Relaxed structures from a DFT study of SiH(NMe2)3 adsorbed on Si(111), with one CH3 on each top Si atom

They can include metastable forms and reference structures, such as a clean host or a free molecule. Learned potentials proposed many of the starting structures, and made any amorphous part.

A slab (C15H55N3Si55), relaxed in r2SCAN+rVV10 with the first 27 atoms held:
128
Lattice="11.531 0 0 -5.7655 9.9862 0 0 0 32" pbc="T T F"
H 1.919 1.111 5
H 5.762 1.111 5
H 9.606 1.111 5
H -0.003 4.44 5
H 3.841 4.44 5
H 7.684 4.44 5
H -1.925 7.769 5
H 1.919 7.769 5
H 5.762 7.769 5
Si 1.922 1.11 6.495
Si 5.766 1.11 6.495
Si 9.609 1.11 6.495
Si 0 4.438 6.495
Si 3.844 4.438 6.495
Si 7.687 4.438 6.495
Si -1.922 7.767 6.495
Si 1.922 7.767 6.495
Si 5.766 7.767 6.495
Si 0 0 7.28
Si 3.844 0 7.28
Si 7.687 0 7.28
Si -1.922 3.329 7.28
Si 1.922 3.329 7.28
Si 5.766 3.329 7.28
Si -3.844 6.657 7.28
Si 0 6.657 7.28
Si 3.844 6.657 7.28
Si 3.842 0 9.627
Si 7.688 0 9.63
Si 11.53 0 9.629
Si -1.922 3.329 9.629
Si 1.922 3.328 9.628
Si 5.767 3.329 9.628
Si -0.001 6.657 9.629
Si 3.844 6.658 9.63
Si 7.687 6.656 9.628
Si 0 2.22 10.411
Si 3.846 2.22 10.412
Si 7.688 2.219 10.416
Si -1.922 5.548 10.417
Si 1.922 5.546 10.412
Si 5.766 5.547 10.415
Si -3.844 8.875 10.411
Si -0.001 8.877 10.412
Si 3.844 8.877 10.419
Si -0.003 2.219 12.76
Si 3.847 2.22 12.761
Si 7.689 2.218 12.767
Si -1.923 5.548 12.768
Si 1.921 5.544 12.761
Si 5.766 5.547 12.765
Si -3.844 8.874 12.759
Si -0.003 8.877 12.761
Si 3.845 8.876 12.771
Si 1.923 1.11 13.537
Si 1.917 7.763 13.544
Si 5.767 1.109 13.556
Si 9.611 1.11 13.56
Si 0 4.436 13.556
Si 3.844 4.437 13.555
Si 7.687 4.437 13.559
Si -1.923 7.768 13.557
Si 5.769 7.765 13.559
C 1.934 1.095 15.44
C 1.903 7.763 15.446
C 5.779 1.11 15.463
C 9.633 1.128 15.465
C 0.004 4.434 15.464
C 3.845 4.437 15.462
C 7.688 4.438 15.467
C 5.776 7.748 15.463
C -1.923 7.773 15.465
H 2.587 0.303 15.81
H 6.39 0.29 15.846
H 0.933 0.916 15.836
H 2.294 2.044 15.843
H 6.191 2.044 15.85
H 10.022 2.076 15.841
H 4.262 5.369 15.85
H 6.401 6.939 15.846
H 2.523 6.957 15.842
H 0.891 7.632 15.834
H 2.297 8.702 15.836
H 10.267 0.329 15.855
H 4.77 0.995 15.864
H 8.633 0.986 15.878
H 0.602 3.606 15.851
H 4.445 3.614 15.853
H 8.287 3.614 15.857
H -1.009 4.328 15.856
H 2.832 4.332 15.855
H 6.674 4.332 15.857
H 0.422 5.363 15.855
H 8.102 5.37 15.855
H -1.334 6.941 15.857
H 4.767 7.606 15.853
H -2.938 7.681 15.856
H -1.496 8.699 15.854
H 6.155 8.688 15.872
H 3.738 8.807 17.547
H 0.683 1.818 18.004
H 3.605 6.555 18.047
H -3.84 9.729 17.979
H 1.7 9.697 18.157
H -0.873 1.898 18.848
H 4.927 5.62 18.762
H -4.505 8.297 18.782
N 0.05 0.017 18.906
C 0.126 1.465 18.882
Si 4.341 9.126 18.861
C -4.407 9.38 18.851
H 7.24 1.264 18.976
C 4.137 6.354 18.977
C 7.562 0.223 19.116
N 4.69 7.577 19.515
N 8.929 0.16 19.585
H 3.431 5.881 19.675
H -3.812 9.618 19.744
H 0.642 1.854 19.772
H 1.096 9.74 19.822
H 6.204 6.684 20.684
H 8.85 1.86 20.83
C 5.366 7.39 20.779
C 9.119 0.796 20.87
H 5.769 8.337 21.14
H 10.163 0.727 21.178
H 4.689 6.992 21.549
H 8.501 0.331 21.652

A slab (C15H55N3Si55), relaxed in r2SCAN+rVV10 with the first 27 atoms held:
128
Lattice="11.531 0 0 -5.7655 9.9862 0 0 0 32" pbc="T T F"
H 1.919 1.111 5
H 5.762 1.111 5
H 9.606 1.111 5
H -0.003 4.44 5
H 3.841 4.44 5
H 7.684 4.44 5
H -1.925 7.769 5
H 1.919 7.769 5
H 5.762 7.769 5
Si 1.922 1.11 6.495
Si 5.766 1.11 6.495
Si 9.609 1.11 6.495
Si 0 4.438 6.495
Si 3.844 4.438 6.495
Si 7.687 4.438 6.495
Si -1.922 7.767 6.495
Si 1.922 7.767 6.495
Si 5.766 7.767 6.495
Si 0 0 7.28
Si 3.844 0 7.28
Si 7.687 0 7.28
Si -1.922 3.329 7.28
Si 1.922 3.329 7.28
Si 5.766 3.329 7.28
Si -3.844 6.657 7.28
Si 0 6.657 7.28
Si 3.844 6.657 7.28
Si 0.001 0.001 9.629
Si 3.843 0.001 9.628
Si 7.687 0.001 9.628
Si -1.922 3.329 9.629
Si 1.922 3.328 9.628
Si 5.765 3.329 9.629
Si -3.844 6.658 9.63
Si 0 6.658 9.629
Si 3.843 6.657 9.628
Si 0.001 2.219 10.415
Si 3.844 2.22 10.416
Si 7.688 2.219 10.414
Si -1.921 5.548 10.415
Si 1.922 5.546 10.413
Si 5.766 5.548 10.414
Si -3.842 8.877 10.415
Si -0.001 8.877 10.412
Si 3.845 8.877 10.411
Si -0.001 2.218 12.766
Si 3.842 2.219 12.767
Si 7.686 2.219 12.764
Si -1.921 5.547 12.765
Si 1.921 5.544 12.763
Si 5.765 5.547 12.764
Si -3.841 8.877 12.765
Si 0 8.876 12.761
Si 3.846 8.875 12.759
Si 1.924 7.766 13.543
Si 1.922 1.109 13.559
Si 5.765 1.107 13.553
Si 9.608 1.106 13.55
Si 0 4.436 13.559
Si 3.844 4.439 13.558
Si 7.688 4.439 13.553
Si -1.919 7.765 13.557
Si 5.769 7.766 13.551
C 1.911 7.765 15.446
C 1.929 1.111 15.467
C 5.773 1.114 15.458
C 9.62 1.108 15.455
C 0.003 4.437 15.467
C 3.845 4.447 15.465
C 7.697 4.442 15.459
C -1.917 7.771 15.463
C 5.76 7.768 15.456
H 10.265 0.317 15.841
H 6.153 2.063 15.841
H 9.996 2.06 15.834
H 8.322 3.633 15.841
H 8.09 5.383 15.847
H 2.519 6.951 15.845
H 0.894 7.64 15.82
H 4.744 7.652 15.836
H -1.506 8.706 15.848
H 2.301 8.703 15.847
H 2.533 0.289 15.855
H 6.408 0.319 15.853
H 0.918 1.001 15.864
H 4.767 0.971 15.857
H 8.62 0.954 15.867
H 2.342 2.044 15.854
H 0.606 3.615 15.856
H 4.453 3.63 15.86
H -1.009 4.326 15.86
H 2.833 4.332 15.857
H 6.69 4.306 15.859
H 0.414 5.37 15.857
H 4.251 5.384 15.851
H 6.362 6.948 15.854
H -1.313 6.952 15.858
H -2.93 7.662 15.857
H 6.161 8.703 15.851
H 7.769 2.324 17.75
H 3.933 9.031 17.902
H -0.147 9.139 17.963
H 3.788 7.273 18.094
H 10.157 1.904 18.242
H 1.222 8.037 18.196
C 4.144 8.198 18.574
H 6.537 1.437 18.656
C 7.51 1.922 18.737
H 5.235 8.107 18.678
C 0.34 8.46 18.682
H -0.362 7.64 18.882
N 8.514 0.973 19.174
C 9.84 1.559 19.234
H 7.414 2.779 19.421
H 10.564 0.822 19.583
H 9.878 2.424 19.913
N 3.511 8.416 19.853
N 0.718 9.127 19.907
H 4.787 0.406 20.093
Si 2.339 9.62 20.178
H 3.28 6.382 20.403
C -0.404 9.642 20.658
C 3.709 7.322 20.78
H -1.096 8.834 20.926
H 4.778 7.149 20.961
H 5.708 0.123 21.581
H 2.393 9.91 21.639
H 3.238 7.545 21.739

A slab (C15H55N3Si55), relaxed in r2SCAN+rVV10 with the first 27 atoms held:
128
Lattice="11.531 0 0 -5.7655 9.9862 0 0 0 32" pbc="T T F"
H 1.919 1.111 5
H 5.762 1.111 5
H 9.606 1.111 5
H -0.003 4.44 5
H 3.841 4.44 5
H 7.684 4.44 5
H -1.925 7.769 5
H 1.919 7.769 5
H 5.762 7.769 5
Si 1.922 1.11 6.495
Si 5.766 1.11 6.495
Si 9.609 1.11 6.495
Si 0 4.438 6.495
Si 3.844 4.438 6.495
Si 7.687 4.438 6.495
Si -1.922 7.767 6.495
Si 1.922 7.767 6.495
Si 5.766 7.767 6.495
Si 0 0 7.28
Si 3.844 0 7.28
Si 7.687 0 7.28
Si -1.922 3.329 7.28
Si 1.922 3.329 7.28
Si 5.766 3.329 7.28
Si -3.844 6.657 7.28
Si 0 6.657 7.28
Si 3.844 6.657 7.28
Si -0.001 0 9.629
Si 7.686 0 9.629
Si -1.923 3.33 9.628
Si 1.921 3.328 9.628
Si 5.764 3.328 9.628
Si -3.844 6.657 9.629
Si -0.001 6.657 9.629
Si 3.843 6.656 9.629
Si -1.923 9.985 9.629
Si -0.001 2.219 10.413
Si 3.843 2.218 10.413
Si 7.687 2.219 10.412
Si -1.922 5.548 10.416
Si 1.921 5.546 10.415
Si 5.765 5.547 10.414
Si -3.844 8.875 10.415
Si 0 8.876 10.415
Si 3.844 8.875 10.413
Si -0.003 2.218 12.762
Si 3.841 2.216 12.762
Si 7.687 2.219 12.76
Si -1.923 5.548 12.767
Si 1.918 5.545 12.765
Si 5.763 5.545 12.764
Si -3.845 8.872 12.765
Si -0.001 8.876 12.765
Si 3.843 8.872 12.762
Si 1.918 1.105 13.549
Si 9.607 1.105 13.549
Si 5.766 1.111 13.551
Si -0.003 4.435 13.559
Si 3.841 4.434 13.551
Si 7.686 4.437 13.554
Si -1.921 7.767 13.559
Si 1.922 7.764 13.552
Si 5.764 7.763 13.557
C 1.91 1.115 15.454
C 5.775 1.104 15.455
C 9.605 1.109 15.454
C -0.001 4.439 15.466
C 3.855 4.424 15.457
C 7.696 4.431 15.46
C -1.919 7.775 15.466
C 1.928 7.762 15.458
C 5.765 7.761 15.463
H 6.41 0.302 15.834
H 0.9 0.972 15.843
H 8.59 1.011 15.843
H 10.022 2.04 15.842
H 2.285 2.066 15.835
H 4.461 3.597 15.831
H 8.318 3.619 15.84
H 2.536 6.943 15.847
H -1.518 8.716 15.849
H 2.334 8.697 15.849
H 2.542 0.321 15.856
H 10.199 0.283 15.852
H 4.771 0.948 15.853
H 6.151 2.046 15.86
H 0.604 3.621 15.859
H -1.014 4.327 15.859
H 2.847 4.31 15.861
H 6.689 4.296 15.86
H 0.407 5.375 15.853
H 4.272 5.352 15.852
H 8.091 5.37 15.854
H 6.37 6.94 15.852
H -1.305 6.964 15.862
H 0.917 7.646 15.851
H 4.753 7.647 15.855
H -2.93 7.655 15.86
H 6.174 8.694 15.855
H 3.704 1.999 17.713
H 0.134 8.904 17.874
H 7.411 2.7 17.971
H 1.617 9.848 18.107
H 9.045 2.052 18.209
H 4.934 4.079 18.247
H 4.088 0.519 18.602
C 0.947 9.127 18.584
C 3.961 1.598 18.7
C 8.246 2.65 18.671
H 1.509 8.196 18.738
H 8.639 3.669 18.807
N 5.178 2.209 19.191
C 5.091 3.656 19.248
H 3.098 1.785 19.358
H 6.013 4.077 19.651
N 0.458 9.651 19.838
N 7.809 2.081 19.926
H 4.257 3.994 19.88
H -1.285 8.447 19.995
Si 6.287 1.345 20.185
H 9.651 1.211 20.513
C -0.382 8.723 20.561
H 0.163 7.795 20.778
C 8.883 1.906 20.881
H 9.376 2.863 21.096
H -0.698 9.158 21.509
H 6.011 1.414 21.649
H 8.495 1.51 21.821

A slab (C15H55N3Si55), relaxed in r2SCAN+rVV10 with the first 27 atoms held:
128
Lattice="11.531 0 0 -5.7655 9.9862 0 0 0 32" pbc="T T F"
H 1.919 1.111 5
H 5.762 1.111 5
H 9.606 1.111 5
H -0.003 4.44 5
H 3.841 4.44 5
H 7.684 4.44 5
H -1.925 7.769 5
H 1.919 7.769 5
H 5.762 7.769 5
Si 1.922 1.11 6.495
Si 5.766 1.11 6.495
Si 9.609 1.11 6.495
Si 0 4.438 6.495
Si 3.844 4.438 6.495
Si 7.687 4.438 6.495
Si -1.922 7.767 6.495
Si 1.922 7.767 6.495
Si 5.766 7.767 6.495
Si 0 0 7.28
Si 3.844 0 7.28
Si 7.687 0 7.28
Si -1.922 3.329 7.28
Si 1.922 3.329 7.28
Si 5.766 3.329 7.28
Si -3.844 6.657 7.28
Si 0 6.657 7.28
Si 3.844 6.657 7.28
Si 0 0.001 9.629
Si 3.845 0 9.628
Si 7.686 0 9.629
Si -1.922 3.329 9.629
Si 1.921 3.329 9.629
Si 5.765 3.329 9.628
Si -3.844 6.658 9.629
Si 0 6.659 9.628
Si 3.843 6.658 9.629
Si 0 2.22 10.415
Si 3.844 2.218 10.412
Si 7.687 2.218 10.413
Si -1.921 5.548 10.413
Si 1.921 5.549 10.414
Si 5.766 5.548 10.413
Si -3.842 8.877 10.413
Si 0.001 8.877 10.418
Si 3.843 8.877 10.414
Si -0.001 2.22 12.765
Si 3.843 2.216 12.762
Si 7.686 2.22 12.762
Si -1.92 5.549 12.763
Si 1.92 5.549 12.763
Si 5.766 5.547 12.762
Si -3.843 8.876 12.762
Si 0.002 8.876 12.77
Si 3.842 8.877 12.763
Si 3.843 4.436 13.546
Si 7.69 4.439 13.55
Si 5.766 7.767 13.549
Si 1.921 1.108 13.553
Si 5.766 1.11 13.557
Si 9.608 1.11 13.554
Si 0 4.438 13.557
Si -1.921 7.766 13.556
Si 1.925 7.766 13.561
C 3.828 4.44 15.45
C 1.929 1.107 15.46
C 5.767 1.115 15.464
C 9.614 1.107 15.461
C 0 4.439 15.465
C 7.69 4.426 15.453
C -1.924 7.758 15.463
C 1.931 7.769 15.469
C 5.781 7.774 15.451
H 2.548 0.293 15.842
H 10.216 0.279 15.842
H 8.299 3.606 15.838
H 2.813 4.307 15.83
H 6.676 4.303 15.838
H 4.213 5.384 15.84
H 6.4 6.965 15.842
H -2.936 7.625 15.85
H 6.181 8.715 15.831
H 6.378 0.3 15.856
H 0.92 0.976 15.857
H 4.755 0.995 15.855
H 8.603 0.996 15.857
H 2.327 2.045 15.852
H 10.031 2.036 15.855
H 6.168 2.053 15.852
H 0.596 3.613 15.856
H 4.448 3.638 15.854
H -1.015 4.336 15.855
H 0.417 5.369 15.855
H 8.086 5.358 15.863
H -1.308 6.945 15.851
H 2.539 6.952 15.861
H 4.777 7.647 15.862
H 0.919 7.655 15.862
H -1.533 8.696 15.861
H 2.338 8.705 15.855
H 5.658 5.496 17.668
H -3.903 8.956 17.822
H 5.287 9.473 17.972
H 7.131 3.793 18.292
H 3.608 4.645 18.345
H -3.237 7.586 18.726
C -3.968 8.393 18.763
C 5.219 8.903 18.909
H 8.739 4.053 18.984
Si 5.864 6.188 18.966
N 6.229 7.865 18.965
H 4.222 8.47 18.971
C 7.661 4.086 19.2
H 2.352 5.543 19.209
C 3.339 5.072 19.312
N 7.255 5.411 19.613
H -3.685 9.08 19.572
N 4.333 6.037 19.731
H 5.34 9.619 19.734
H 7.457 3.332 19.973
H 3.236 4.247 20.032
H -2.537 5.889 20.705
C 7.903 5.846 20.831
C 4.044 6.627 21.02
H 3.081 7.156 21.007
H 7.559 6.843 21.111
H 4.818 7.347 21.289
H 7.697 5.166 21.67
H 3.991 5.869 21.814
